Relaxed structures: Li2HfVO4

In Li2HfVO4, every Li atom was replaced by Na or Cu. Each began in the structure of Li2HfVO4, and the atoms and the lattice relaxed within its symmetry.

Cu2HfVO4 (P4/mmm), held on the lattice of Li2HfVO4, spin-polarized, relaxed in PBEsol (VASP):
{"group": "P4/mmm", "cell": {"a": 4.243, "c": 4.062}, "sites": [["Cu", "2f", 0, 0.5, 0], ["Hf", "1b", 0, 0, 0.5], ["O", "1a", 0, 0, 0], ["O", "1c", 0.5, 0.5, 0], ["O", "2e", 0, 0.5, 0.5], ["V", "1d", 0.5, 0.5, 0.5]]}
